Relaxed structures from a DFT study of interstitial H near the interface of amorphous SiO2 on amorphous InGaZnO4 (model 2)

They can include metastable forms and reference structures, such as a clean host or a free molecule. Learned potentials proposed many of the starting structures, and made any amorphous part.

A periodic cell (Ga20HIn20O150Si35Zn20, charge +1), relaxed in r2SCAN:
246
Lattice="11 0 0 0 11 0 0 0 26.7144" pbc="T T T"
In 8.274 5.672 0.007
O 1.282 6.983 0.055
In 10.978 9.108 0.102
Zn 8.954 1.133 0.241
O 6.942 1.37 0.185
O 3.542 9.107 0.17
O 7.2 3.877 0.537
Zn 10.649 3.436 0.574
O 6.659 6.85 0.713
O 6.815 9.43 0.91
Zn 5.862 0.077 1.014
O 9.727 10.574 1.024
Ga 2.526 10.566 1.15
Zn 2.728 7.651 1.271
O 9.842 7.857 1.367
Zn 2.29 2.611 1.704
O 3.933 6.274 1.727
Zn 10.989 6.306 1.651
O 9.48 2.397 1.785
O 1.473 9.169 1.824
O 4.207 0.056 1.853
O 0.917 4.163 1.927
O 9.097 5.357 2.005
O 1.591 0.894 2.17
In 8.523 9.235 2.271
Zn 10.515 0.762 2.494
In 7.888 3.46 2.609
In 5.724 6.674 2.591
O 3.379 3.357 3.047
O 1.333 6.776 3.009
In 2.831 5.331 3.266
O 6.578 2.065 3.428
O 7.482 7.658 3.403
Ga 4.53 10.249 3.52
O 8.887 10.864 3.539
O 6.789 5.099 3.609
Ga 1.544 8.534 3.649
Ga 8.566 6.046 3.699
O 3.477 8.746 3.739
In 0.126 3.627 3.785
O 6.343 10.209 3.778
Zn 4.755 2.418 4.004
Zn 1.886 0.837 4.3
O 0.127 1.663 4.266
O 9.242 4.223 4.382
O 4.461 6.283 4.427
O 3.842 0.637 4.522
Ga 7.328 0.706 4.464
O 0.875 9.993 4.616
O 9.834 6.997 4.746
O 1.52 4.683 5.125
H 9.414 7.845 5.082
Zn 6.89 8.687 5.105
Zn 10.035 -0.001 5.17
Ga 5.771 5.157 5.31
Ga 3.708 7.745 5.474
O 4.579 3.67 5.595
O 1.767 7.755 5.558
O 8.648 1.339 5.692
O 8.644 9.189 5.829
O 5.061 9.027 5.949
Ga 2.774 3.633 6.145
O 6.639 6.741 6.131
O 6.211 0.966 6.261
O 2.341 1.826 6.265
In 0.288 6.312 6.254
In 9.084 3.294 6.4
O 7.084 4.236 6.359
In 4.33 0.079 6.532
Ga 1.095 9.477 6.476
O 10.994 10.968 6.928
O 3.954 6.709 7.038
Zn 6.142 2.754 7.25
O 9.57 5.322 7.156
O 2.718 9.864 7.236
Ga 7.754 5.816 7.312
Zn 7.89 0.562 7.394
Ga 0.879 1.492 7.407
O 10.909 3.046 7.439
Zn 5.571 7.743 7.496
O 10.917 8.307 7.489
Ga 9.078 8.822 7.552
O 2.826 4.124 7.902
O 8.05 2.391 8.14
O 1.085 6.071 8.271
Ga 2.988 5.961 8.384
O 8.199 7.425 8.367
O 4.405 0.635 8.588
O 8.391 10.175 8.63
Zn 0.087 4.444 8.802
Zn 3.332 2.498 8.86
O 5.4 3.073 8.994
O 7.19 5.253 9.045
O 5.413 8.779 9.023
O 1.66 1.422 9.078
In 3.522 9.73 9.177
Ga 0.666 7.824 9.269
O 2.577 7.769 9.571
Ga 8.594 2.73 9.842
O 4.192 5.782 9.809
Ga 8.713 6.174 9.812
Ga 5.662 4.651 9.915
O 0.479 9.588 10.037
Zn 9.794 10.562 9.974
O 9.94 1.5 10.137
O 9.477 4.394 10.192
O 10.316 7.077 10.251
In 5.264 1.355 10.434
In 6.944 8.885 10.367
Ga 0.675 1.964 10.509
O 3.67 2.643 10.832
O 1.015 3.807 10.783
O 7.34 2.15 11.101
Ga 3.691 7.088 11.139
O 3.468 10.595 11.064
O 7.867 7.088 11.187
O 6.065 10.629 11.308
O 8.682 9.719 11.451
Ga 2.713 3.913 11.641
O 5.905 4.729 11.745
In 1.547 10.114 11.742
O 5.311 7.881 11.845
Zn 10.556 4.663 11.941
O 0.886 1.101 12.095
O 2.972 5.678 12.218
In 9.646 7.943 12.24
O 2.705 8.261 12.299
In 7.613 0.386 12.43
Zn 6.911 3.38 12.686
In 6.685 6.391 12.787
In 4.366 9.651 12.773
O 10.768 6.298 12.857
Zn 1.455 7.036 13.175
O 0.281 9.069 13.283
O 2.555 3.413 13.405
O 6.168 1.821 13.477
O 8.069 4.731 13.539
O 10.323 3.45 13.605
O 8.983 0.684 13.83
O 8.153 7.587 13.82
O 2.421 10.493 13.796
In 0.933 2.085 13.895
O 5.596 10.462 14.188
In 3.447 5.057 14.256
O 5.257 6.211 14.395
Si 1.119 9.846 14.479
Si 9.162 4.085 14.583
Si 5.599 0.979 14.754
O 0.158 0.062 15
O 2.155 6.483 15.067
Si 9.515 10.965 15.143
O 4.141 1.525 15.222
O 8.97 9.474 15.349
O 8.281 3.008 15.418
Si 8.155 8.094 15.358
O 4.008 8.226 15.602
O 1.628 2.469 15.731
Si 5.282 7.226 15.698
O 1.414 8.892 15.739
O 9.846 4.99 15.762
O 6.585 8.137 15.787
O 6.584 1.134 16.044
Si 2.504 7.748 16.041
Si 3.152 2.399 16.136
O 3.865 3.972 16.145
O 9.178 0.776 16.486
Si 7.971 1.842 16.488
O 8.841 7.205 16.499
O 5.077 6.21 16.944
Si 9.384 5.814 17.086
Si 4.64 4.731 17.418
O 2.529 7.486 17.619
O 3.158 1.935 17.67
O 5.908 3.872 17.837
O 8.226 5.046 17.916
O 7.964 2.401 17.999
O 10.541 6.158 18.164
O 0.734 0.769 18.415
Si 7.383 3.808 18.509
O 3.627 4.811 18.647
Si 2.01 1.754 18.788
Si 2.564 7.896 19.184
O 1.389 3.167 19.268
O 9.854 9.76 19.274
O 2.971 9.438 19.429
Si 10.844 0.038 19.573
Si 10.844 6.529 19.72
O 1.123 7.508 19.779
O 2.885 1.061 19.968
O 3.645 7.028 19.997
O 7.334 3.817 20.117
Si 3.786 5.436 20.143
O 9.914 1.119 20.371
O 0.109 5.128 20.512
O 9.686 7.408 20.454
Si 2.551 10.579 20.51
Si 9.289 8.971 20.623
O 0.954 10.49 20.634
Si 1.249 3.978 20.661
O 5.241 5.216 20.734
O 2.642 4.731 21.03
O 7.7 9.023 20.998
Si 6.484 4.423 21.355
Si 9.386 0.572 21.813
O 0.982 2.861 21.805
O 7.765 0.511 21.939
O 9.821 9.962 21.858
O 3.202 10.432 21.953
O 7.377 5.461 22.181
O 5.877 3.245 22.279
Si 7.247 9.979 22.258
O 5.658 9.825 22.362
O 10.027 1.51 22.96
Si 4.39 10.57 23.01
Si 0.452 2.253 23.192
O 4.856 1.073 23.362
O 9.624 4.957 23.403
O 8.835 7.367 23.377
Si 8.257 5.847 23.472
Si 5.298 2.593 23.615
O 7.851 9.69 23.75
O 1.367 1.192 24.038
O 3.94 3.317 24.198
O 0.474 3.464 24.259
O 0.928 5.998 24.368
Si 8.881 8.618 24.403
O 3.848 9.886 24.364
Si 10.766 4.876 24.513
O 6.434 2.747 24.776
O 7.486 5.57 24.838
O 3.159 7.345 24.938
O 10.314 9.13 24.874
Si 3.988 8.669 25.399
Si 2.046 6.308 25.494
O 5.571 8.324 25.456
Si 1.167 1.237 25.657
Si 3.448 3.458 25.725
O 8.165 8.092 25.803
O 2.769 4.901 25.956
O 10.188 4.897 26.06
O 10.733 1.785 26.18
O 2.336 2.329 26.269
O 1.502 10.788 26.293
Si 6.327 2.819 26.392
Si 6.735 8.212 26.543
O 4.725 3.089 26.698

A periodic cell (Ga20HIn20O150Si35Zn20, charge -1), relaxed in r2SCAN:
246
Lattice="11 0 0 0 11 0 0 0 26.7144" pbc="T T T"
O 6.962 1.418 0.089
In 8.39 5.771 0.142
In 0.012 9.005 0.075
O 3.534 9.066 0.145
Zn 8.991 1.089 0.193
O 7.216 3.936 0.513
Zn 10.652 3.467 0.628
O 6.73 6.946 0.726
O 6.813 9.516 0.927
O 9.742 10.499 0.975
Zn 5.93 0.221 1.102
Ga 2.544 10.555 1.095
Zn 2.744 7.567 1.241
O 9.783 7.733 1.297
O 9.444 2.342 1.706
Zn 2.246 2.63 1.746
O 4.047 6.232 1.685
O 4.217 0.052 1.815
O 1.435 9.221 1.788
O 0.917 4.139 2.012
O 1.585 0.889 2.112
O 9.004 5.281 2.135
Zn 10.816 6.383 2.22
In 8.52 9.177 2.267
Zn 10.529 0.778 2.427
In 7.857 3.414 2.585
In 5.801 6.646 2.604
O 1.599 6.877 2.834
O 3.493 3.337 2.961
In 2.906 5.285 3.22
O 6.562 1.909 3.282
O 7.51 7.643 3.463
Ga 4.545 10.268 3.489
O 8.955 10.808 3.522
Ga 1.618 8.61 3.592
O 6.695 5.022 3.654
O 3.513 8.77 3.706
O 6.34 10.159 3.783
In 0.048 3.812 3.905
Zn 4.806 2.392 3.98
Ga 8.569 5.872 4.015
Zn 1.897 0.871 4.195
O 0.189 1.762 4.232
O 10.494 6.066 4.236
Ga 7.359 0.624 4.404
O 9.034 3.867 4.4
O 4.419 6.275 4.444
O 3.817 0.649 4.477
O 0.902 10.048 4.579
Zn 10.134 0.2 5.103
O 1.671 4.63 5.147
Zn 6.816 8.599 5.14
Ga 5.723 5.127 5.336
Ga 3.677 7.736 5.447
H 8.455 6.466 5.499
O 1.729 7.807 5.49
O 4.599 3.603 5.604
O 8.591 1.275 5.663
O 4.964 9.039 5.985
O 8.223 9.522 6.11
O 6.122 0.97 6.25
Ga 2.82 3.575 6.176
In 0.327 6.269 6.158
O 6.378 6.699 6.284
O 2.417 1.761 6.378
In 9.009 3.184 6.432
O 7.064 4.214 6.405
Ga 1.061 9.471 6.427
In 4.236 0.109 6.515
O 10.959 10.954 6.908
O 3.767 6.768 7.065
O 9.615 5.231 7.204
Ga 7.774 5.831 7.207
Zn 7.779 0.329 7.267
Zn 6.13 2.702 7.256
O 2.629 9.904 7.281
Ga 0.897 1.431 7.441
O 10.879 2.949 7.432
O 10.859 8.294 7.432
Zn 5.406 7.74 7.565
Ga 9.034 8.821 7.556
O 2.827 4.083 7.939
O 8.015 2.219 8.144
O 1.047 6.064 8.242
O 8.224 7.371 8.321
Ga 2.932 5.912 8.404
O 4.393 0.614 8.614
Zn 10.927 4.472 8.651
O 8.341 10.093 8.788
Zn 3.312 2.453 8.887
O 5.398 3.064 9.012
O 7.198 5.228 9.017
O 1.636 1.373 9.135
O 5.351 8.74 9.116
Ga 0.631 7.797 9.233
In 3.477 9.729 9.183
O 2.53 7.759 9.611
Ga 8.575 2.688 9.807
O 4.174 5.775 9.813
Ga 8.683 6.154 9.776
Ga 5.67 4.666 9.885
Zn 9.799 10.568 10.007
O 0.45 9.551 10.054
O 9.924 1.492 10.206
O 9.464 4.36 10.182
O 10.301 7.04 10.247
In 7.014 8.957 10.29
In 5.293 1.353 10.413
Ga 0.659 1.975 10.543
O 3.673 2.603 10.865
O 1.029 3.782 10.874
O 7.339 2.148 11.112
Ga 3.675 7.095 11.136
O 3.453 10.575 11.084
O 7.854 7.122 11.151
O 6.075 10.628 11.327
O 8.709 9.737 11.532
Ga 2.737 3.891 11.662
O 5.908 4.742 11.732
In 1.536 10.094 11.748
Zn 10.557 4.673 11.904
O 5.278 7.864 11.896
O 0.878 1.08 12.125
O 2.969 5.671 12.229
In 9.645 7.935 12.216
O 2.689 8.256 12.328
In 7.632 0.4 12.438
Zn 6.916 3.395 12.662
In 6.677 6.417 12.751
In 4.382 9.653 12.764
O 10.753 6.291 12.866
Zn 1.442 7.026 13.168
O 0.273 9.067 13.309
O 2.613 3.401 13.444
O 6.194 1.844 13.503
O 8.072 4.733 13.545
O 10.339 3.458 13.623
O 8.155 7.582 13.82
O 2.422 10.498 13.82
O 8.968 0.729 13.874
In 0.957 2.098 13.896
In 3.472 5.081 14.245
O 5.591 10.479 14.206
O 5.285 6.207 14.413
Si 1.118 9.851 14.489
Si 9.173 4.096 14.581
Si 5.614 0.996 14.763
O 0.156 0.063 15.027
O 2.162 6.481 15.085
O 4.158 1.546 15.237
Si 9.515 10.984 15.162
Si 8.157 8.107 15.346
O 8.957 9.495 15.351
O 8.302 3.036 15.457
O 4.016 8.228 15.599
O 1.638 2.477 15.748
Si 5.296 7.237 15.698
O 9.858 5.018 15.756
O 6.591 8.156 15.791
O 1.418 8.896 15.754
Si 2.513 7.755 16.039
O 6.591 1.156 16.066
Si 3.169 2.428 16.135
O 3.884 3.999 16.157
O 9.179 0.785 16.519
Si 7.98 1.862 16.509
O 8.845 7.23 16.501
O 5.101 6.235 16.96
Si 9.398 5.839 17.077
Si 4.656 4.758 17.427
O 2.554 7.506 17.623
O 3.19 1.974 17.675
O 5.922 3.904 17.867
O 8.249 5.068 17.918
O 7.967 2.425 18.025
O 10.559 6.189 18.152
O 0.769 0.802 18.4
Si 7.402 3.841 18.53
O 3.644 4.85 18.657
Si 2.037 1.791 18.785
Si 2.579 7.933 19.181
O 9.883 9.792 19.246
O 1.415 3.205 19.261
O 2.994 9.473 19.422
Si 10.872 0.069 19.553
Si 10.86 6.566 19.707
O 1.131 7.556 19.768
O 2.908 1.097 19.968
O 3.648 7.067 20.01
O 7.368 3.888 20.14
Si 3.808 5.476 20.151
O 9.944 1.159 20.335
O 9.694 7.445 20.431
O 0.139 5.168 20.497
Si 2.576 10.614 20.51
Si 9.304 9.012 20.597
O 0.978 10.522 20.617
Si 1.271 4.011 20.66
O 5.273 5.282 20.728
O 2.667 4.76 21.034
O 7.714 9.074 20.961
Si 6.491 4.465 21.381
Si 9.403 0.619 21.777
O 0.993 2.887 21.784
O 9.841 10.009 21.818
O 7.78 0.565 21.864
O 3.226 10.462 21.949
O 5.832 3.258 22.225
Si 7.266 10.039 22.224
O 7.344 5.465 22.284
O 5.679 9.881 22.332
O 10.037 1.551 22.926
Si 4.413 10.609 23.015
Si 0.464 2.289 23.184
O 4.871 1.112 23.361
O 9.634 5.033 23.42
O 8.781 7.439 23.36
Si 8.262 5.905 23.545
Si 5.29 2.644 23.601
O 7.899 9.791 23.702
O 1.384 1.231 24.01
O 3.93 3.365 24.169
O 0.471 3.503 24.229
O 0.956 6.02 24.302
Si 8.893 8.693 24.388
O 3.882 9.918 24.359
Si 10.784 4.918 24.527
O 6.453 2.847 24.719
O 3.245 7.357 24.808
O 10.354 9.144 24.826
O 7.573 5.67 24.953
Si 2.084 6.385 25.406
O 5.606 8.372 25.448
Si 4.017 8.677 25.378
Si 1.2 1.27 25.644
Si 3.455 3.518 25.712
O 8.177 8.257 25.797
O 2.782 4.97 25.916
O 10.235 4.915 26.07
O 10.764 1.808 26.158
O 2.348 2.388 26.239
O 1.562 10.817 26.234
Si 6.362 2.892 26.348
O 4.753 3.144 26.643
O 1.343 7.152 26.614
Si 6.755 8.302 26.556

A periodic cell (Ga20HIn20O150Si35Zn20, net moment 1 μB), relaxed in r2SCAN:
246
Lattice="11 0 0 0 11 0 0 0 26.7144" pbc="T T T"
O 6.961 1.42 0.041
In 0.023 8.998 0.017
In 8.399 5.809 0.065
O 3.514 9.069 0.139
Zn 8.977 1.082 0.151
O 7.233 3.943 0.459
Zn 10.605 3.47 0.566
O 6.731 6.941 0.742
Zn 5.872 0.187 0.935
O 6.796 9.501 0.918
O 9.746 10.49 0.93
Ga 2.533 10.539 1.09
Zn 2.676 7.579 1.243
O 9.776 7.715 1.221
Zn 2.166 2.64 1.598
O 9.437 2.333 1.7
O 3.995 6.288 1.698
O 4.224 0.057 1.788
O 1.436 9.195 1.81
O 0.843 4.134 1.968
O 1.584 0.887 2.101
O 9.025 5.308 2.067
Zn 10.77 6.411 2.25
In 8.551 9.147 2.192
Zn 10.547 0.741 2.352
In 7.861 3.463 2.506
In 5.744 6.725 2.606
O 3.462 3.391 2.71
O 1.51 6.835 2.914
O 6.561 1.968 3.201
In 2.901 5.291 3.227
O 7.507 7.672 3.469
Ga 4.536 10.278 3.47
O 8.957 10.784 3.458
O 6.741 5.087 3.639
Ga 1.598 8.582 3.637
Zn 4.711 2.379 3.66
O 3.505 8.786 3.733
In 0.054 3.652 3.83
Ga 8.497 5.982 3.817
O 6.325 10.206 3.841
Ga 7.429 0.659 4.19
Zn 1.856 0.824 4.181
O 0.1 1.647 4.207
O 3.796 0.671 4.423
O 9.082 4.017 4.363
O 4.452 6.326 4.438
O 10.117 6.639 4.378
O 0.863 10.019 4.616
Zn 10.067 0.106 5.082
O 1.576 4.635 5.055
Zn 6.881 8.707 5.156
O 4.495 3.659 5.291
Ga 5.716 5.136 5.309
O 1.767 7.797 5.536
Ga 3.702 7.771 5.482
O 8.448 1.297 5.621
H 5.347 2.225 5.767
O 4.989 9.102 6.022
Ga 2.794 3.586 6.082
In 0.262 6.309 6.114
O 6.638 6.738 6.135
O 8.342 9.54 6.145
O 5.766 1.465 6.237
O 2.342 1.772 6.274
In 8.979 3.253 6.351
In 4.107 0.163 6.515
O 6.951 4.202 6.483
Ga 1.008 9.477 6.464
O 10.864 0.004 6.918
O 9.499 5.298 7.117
O 3.96 6.723 7.05
O 10.867 3.035 7.311
O 2.578 9.912 7.296
Zn 8.316 0.356 7.355
Ga 0.847 1.489 7.4
Ga 7.681 5.779 7.361
Zn 5.563 7.781 7.499
O 10.864 8.283 7.466
Zn 6.315 2.721 7.646
Ga 9.039 8.744 7.621
O 2.982 4.087 7.829
O 8.157 2.214 8.163
O 1.083 6.031 8.179
Ga 2.994 5.918 8.364
O 8.148 7.357 8.411
O 4.393 0.589 8.609
Zn 10.909 4.5 8.613
O 8.45 10.066 8.834
Zn 3.349 2.486 8.875
O 1.648 1.458 9.05
O 7.181 5.177 9.12
O 5.412 8.708 9.103
Ga 0.679 7.775 9.246
In 3.526 9.675 9.169
O 5.425 2.995 9.266
O 2.584 7.703 9.558
O 4.161 5.711 9.845
Ga 8.662 2.658 9.89
Ga 8.706 6.138 9.855
Ga 5.662 4.644 10.043
O 0.56 9.542 10.051
Zn 9.888 10.521 10.089
O 10.027 1.461 10.159
O 9.514 4.362 10.155
O 10.319 7.057 10.239
In 7.029 8.914 10.353
Ga 0.752 1.981 10.545
In 5.122 1.229 10.563
O 3.523 2.536 10.881
O 1.038 3.8 10.885
Ga 3.707 7.066 11.145
O 3.533 10.564 11.084
O 7.446 2.15 11.183
O 7.889 7.082 11.226
O 6.123 10.592 11.381
O 8.752 9.711 11.561
Ga 2.73 3.916 11.696
In 1.596 10.096 11.773
O 5.869 4.72 11.869
Zn 10.598 4.665 11.936
O 5.318 7.833 11.896
O 0.926 1.075 12.127
O 2.985 5.684 12.265
In 9.673 7.927 12.281
O 2.725 8.256 12.295
In 7.685 0.402 12.455
Zn 6.96 3.363 12.719
In 6.708 6.4 12.835
In 4.421 9.6 12.812
O 10.794 6.29 12.873
Zn 1.482 7.035 13.198
O 0.325 9.048 13.334
O 6.184 1.798 13.496
O 2.632 3.412 13.47
O 10.366 3.457 13.633
O 8.109 4.736 13.554
O 2.469 10.47 13.828
O 9.024 0.735 13.883
In 0.98 2.098 13.908
O 8.178 7.589 13.871
In 3.508 5.081 14.28
O 5.601 10.441 14.257
O 5.307 6.231 14.464
Si 1.159 9.845 14.514
Si 9.203 4.096 14.598
Si 5.627 0.967 14.785
O 0.2 0.065 15.032
O 2.198 6.501 15.096
Si 9.559 10.992 15.179
O 4.178 1.532 15.261
O 8.314 3.033 15.449
Si 8.189 8.121 15.397
O 8.987 9.51 15.373
O 4.046 8.241 15.658
O 1.657 2.466 15.76
O 9.881 5.016 15.77
Si 5.324 7.247 15.761
O 1.452 8.908 15.791
O 6.628 8.155 15.859
O 6.626 1.143 16.067
Si 2.539 7.759 16.078
Si 3.186 2.417 16.155
O 3.902 3.99 16.173
O 9.223 0.803 16.527
Si 8.007 1.861 16.512
O 8.906 7.247 16.531
O 5.117 6.228 17.005
Si 9.418 5.835 17.093
Si 4.66 4.748 17.453
O 3.196 1.964 17.694
O 2.556 7.491 17.655
O 5.919 3.885 17.894
O 8.236 5.077 17.898
O 7.989 2.431 18.022
O 10.574 6.151 18.18
O 0.761 0.791 18.398
Si 7.412 3.842 18.526
O 3.623 4.843 18.66
Si 2.026 1.783 18.789
Si 2.57 7.924 19.213
O 9.866 9.779 19.238
O 1.4 3.2 19.253
Si 10.855 0.058 19.543
O 2.989 9.464 19.451
Si 10.857 6.555 19.73
O 1.116 7.559 19.791
O 2.885 1.092 19.982
O 3.627 7.05 20.047
O 7.4 3.889 20.135
Si 3.796 5.459 20.157
O 9.92 1.147 20.322
O 9.676 7.431 20.433
O 0.143 5.163 20.529
Si 2.55 10.61 20.523
Si 9.282 8.999 20.586
O 0.952 10.512 20.618
Si 1.268 3.995 20.658
O 5.276 5.265 20.694
O 7.689 9.06 20.943
O 2.671 4.724 21.046
Si 6.493 4.459 21.352
O 7.75 0.556 21.848
Si 9.374 0.608 21.76
O 0.979 2.859 21.769
O 9.807 9.997 21.813
O 3.18 10.47 21.974
O 5.832 3.245 22.185
Si 7.232 10.03 22.196
O 7.324 5.473 22.258
O 5.643 9.876 22.303
O 10.006 1.537 22.915
Si 4.394 10.61 23.006
Si 0.437 2.267 23.159
O 8.78 7.438 23.34
O 4.866 1.108 23.359
O 9.618 5.029 23.384
Si 8.25 5.907 23.506
Si 5.288 2.643 23.561
O 7.846 9.776 23.687
O 1.356 1.204 23.988
O 3.93 3.372 24.133
O 0.449 3.482 24.208
O 0.951 6.006 24.277
Si 8.863 8.697 24.358
O 3.884 9.928 24.368
Si 10.774 4.907 24.481
O 6.459 2.859 24.673
O 3.222 7.359 24.797
O 10.318 9.168 24.799
O 7.547 5.676 24.911
Si 2.072 6.372 25.386
Si 3.994 8.674 25.369
O 5.578 8.347 25.452
Si 1.186 1.252 25.613
Si 3.458 3.515 25.672
O 8.155 8.242 25.775
O 2.775 4.961 25.901
O 10.219 4.915 26.025
O 10.757 1.794 26.15
O 2.346 2.372 26.194
O 1.539 10.804 26.232
Si 6.367 2.901 26.295
Si 6.737 8.283 26.542
O 4.76 3.138 26.601
O 1.324 7.142 26.594

A periodic cell (Ga20HIn20O150Si35Zn20, charge -1), relaxed in r2SCAN:
246
Lattice="11 0 0 0 11 0 0 0 26.7144" pbc="T T T"
O 6.979 1.418 0.045
In 8.457 5.83 0.082
O 3.534 9.046 0.124
Zn 9.006 1.073 0.162
O 7.273 3.945 0.451
Zn 10.658 3.453 0.599
O 6.75 6.942 0.719
O 6.817 9.505 0.882
O 9.769 10.459 0.893
Zn 5.888 0.191 0.953
O 9.785 7.657 1.139
Ga 2.559 10.514 1.094
Zn 2.681 7.558 1.24
O 9.461 2.3 1.716
Zn 2.264 2.599 1.669
O 3.994 6.256 1.677
O 4.239 0.035 1.797
O 1.436 9.177 1.786
O 0.917 4.074 1.988
O 1.628 0.857 2.127
O 9.056 5.294 2.076
In 8.578 9.087 2.142
Zn 10.758 6.44 2.303
Zn 10.608 0.7 2.355
In 7.886 3.464 2.505
In 5.742 6.708 2.584
O 3.555 3.37 2.778
O 1.521 6.835 2.905
O 6.59 1.953 3.195
In 2.894 5.266 3.215
O 7.515 7.655 3.438
O 9.092 10.692 3.428
Ga 4.569 10.278 3.489
O 6.736 5.075 3.628
Ga 1.617 8.588 3.629
O 3.523 8.787 3.703
Zn 4.782 2.421 3.849
Ga 8.496 5.966 3.831
O 6.38 10.194 3.775
In 0.079 3.635 3.853
Ga 7.573 0.598 3.991
Zn 1.896 0.821 4.228
O 0.121 1.628 4.223
O 9.098 4.032 4.366
O 4.443 6.313 4.424
O 10.106 6.686 4.365
O 3.879 0.677 4.484
O 0.913 10.03 4.611
Zn 10.067 0.128 5.149
O 1.6 4.634 5.064
Zn 6.881 8.693 5.125
Ga 5.712 5.153 5.308
O 4.545 3.645 5.434
O 8.403 1.307 5.52
O 1.775 7.795 5.525
Ga 3.705 7.758 5.471
H 6.261 1.442 5.735
O 4.987 9.098 5.979
Ga 2.805 3.594 6.117
In 0.258 6.314 6.101
O 6.635 6.761 6.12
O 8.293 9.588 6.127
O 2.354 1.766 6.299
In 8.98 3.233 6.35
O 6.981 4.234 6.445
Ga 1.028 9.468 6.457
In 4.075 0.158 6.562
O 5.989 1.131 6.608
O 10.914 10.987 6.92
O 9.504 5.305 7.109
O 3.959 6.719 7.054
Zn 7.878 0.36 7.273
O 10.861 3.034 7.318
Ga 7.701 5.819 7.339
O 2.591 9.868 7.319
Ga 0.84 1.49 7.418
Zn 5.549 7.806 7.489
O 10.845 8.305 7.456
Zn 6.212 2.876 7.591
Ga 9.033 8.826 7.6
O 2.914 4.1 7.871
O 8.086 2.26 8.123
O 1.064 6.068 8.192
Ga 2.97 5.94 8.372
O 8.166 7.404 8.387
Zn 10.889 4.525 8.593
O 4.313 0.628 8.652
O 8.366 10.13 8.8
Zn 3.296 2.504 8.917
O 1.597 1.469 9.089
O 7.148 5.237 9.098
O 5.396 8.752 9.085
O 5.377 3.051 9.246
Ga 0.651 7.801 9.24
In 3.501 9.692 9.21
O 2.556 7.731 9.584
Ga 8.607 2.696 9.836
Ga 8.685 6.179 9.841
O 4.129 5.745 9.859
Ga 5.637 4.691 10.034
O 0.522 9.572 10.047
Zn 9.856 10.565 10.007
O 9.477 4.393 10.143
O 9.956 1.498 10.191
O 10.304 7.077 10.255
In 7.028 8.967 10.314
In 5.128 1.272 10.56
Ga 0.681 2.009 10.565
O 3.523 2.565 10.915
O 1.004 3.818 10.913
O 7.389 2.19 11.15
O 3.504 10.595 11.115
Ga 3.662 7.094 11.158
O 7.859 7.127 11.212
O 6.111 10.615 11.387
O 8.756 9.752 11.529
Ga 2.7 3.934 11.71
In 1.558 10.123 11.777
Zn 10.555 4.705 11.921
O 5.849 4.757 11.864
O 5.27 7.853 11.911
O 0.88 1.097 12.142
O 2.944 5.708 12.275
In 9.651 7.963 12.263
O 2.682 8.283 12.317
In 7.708 0.446 12.403
Zn 6.927 3.392 12.707
In 6.681 6.442 12.821
In 4.401 9.632 12.813
O 10.747 6.314 12.892
Zn 1.438 7.058 13.2
O 0.292 9.074 13.357
O 6.194 1.809 13.495
O 2.607 3.441 13.492
O 10.335 3.474 13.634
O 8.076 4.761 13.562
O 2.437 10.507 13.844
O 8.99 0.749 13.896
In 0.957 2.125 13.917
O 8.151 7.626 13.869
In 3.489 5.119 14.276
O 5.557 10.458 14.285
O 5.293 6.256 14.477
Si 1.135 9.872 14.527
Si 9.176 4.116 14.593
Si 5.617 0.989 14.778
O 0.173 0.087 15.053
O 2.173 6.527 15.107
Si 9.534 0.011 15.187
O 4.173 1.583 15.242
Si 8.169 8.142 15.397
O 8.966 9.53 15.4
O 8.29 3.061 15.46
O 4.029 8.262 15.677
O 1.639 2.483 15.775
O 9.867 5.029 15.768
Si 5.307 7.271 15.77
O 1.436 8.938 15.809
O 6.613 8.176 15.878
O 6.602 1.166 16.075
Si 3.175 2.448 16.144
Si 2.518 7.782 16.084
O 3.88 4.025 16.18
O 9.2 0.826 16.536
Si 7.984 1.882 16.514
O 8.892 7.26 16.527
O 5.103 6.257 17.021
Si 9.411 5.852 17.086
Si 4.649 4.772 17.454
O 3.205 1.98 17.682
O 2.537 7.498 17.662
O 5.914 3.913 17.887
O 8.237 5.097 17.909
O 7.972 2.448 18.027
O 10.576 6.165 18.168
O 0.774 0.796 18.389
Si 7.404 3.863 18.524
O 3.627 4.851 18.677
Si 2.039 1.791 18.775
O 1.408 3.204 19.248
Si 2.566 7.927 19.218
O 9.887 9.779 19.222
Si 10.866 0.066 19.532
O 2.986 9.467 19.452
Si 10.856 6.553 19.721
O 1.117 7.553 19.807
O 2.9 1.098 19.966
O 7.387 3.908 20.132
O 3.629 7.06 20.053
Si 3.793 5.468 20.172
O 9.923 1.149 20.308
O 9.672 7.431 20.416
O 0.134 5.155 20.515
Si 2.558 10.622 20.518
Si 9.289 9.001 20.565
O 0.96 10.533 20.617
Si 1.265 3.994 20.655
O 5.265 5.274 20.732
O 7.694 9.071 20.912
O 2.659 4.736 21.052
Si 6.492 4.46 21.365
Si 9.384 0.606 21.748
O 7.76 0.559 21.831
O 0.985 2.848 21.759
O 9.814 9.995 21.793
O 3.193 10.486 21.966
O 5.845 3.231 22.186
Si 7.24 10.032 22.174
O 7.334 5.461 22.274
O 5.651 9.875 22.28
O 10.025 1.523 22.906
Si 4.408 10.607 23.001
Si 0.457 2.252 23.157
O 8.79 7.434 23.314
O 4.894 1.098 23.363
O 9.639 5.023 23.386
Si 8.272 5.902 23.514
Si 5.311 2.634 23.57
O 7.861 9.774 23.657
O 1.378 1.195 23.987
O 3.952 3.36 24.133
O 0.471 3.471 24.196
O 0.971 5.991 24.259
Si 8.879 8.695 24.332
O 3.894 9.914 24.352
Si 10.795 4.891 24.486
O 6.485 2.855 24.674
O 3.244 7.346 24.764
O 10.34 9.157 24.758
O 7.589 5.682 24.926
Si 2.095 6.363 25.364
O 5.595 8.334 25.419
Si 4.011 8.659 25.353
Si 1.219 1.25 25.619
Si 3.482 3.509 25.676
O 8.166 8.256 25.745
O 2.796 4.955 25.883
O 10.255 4.889 26.029
O 10.79 1.791 26.152
O 2.383 2.361 26.196
O 1.573 10.799 26.229
Si 6.399 2.903 26.301
Si 6.75 8.28 26.516
O 4.79 3.151 26.599
O 1.349 7.145 26.561
In 0.051 8.985 26.695
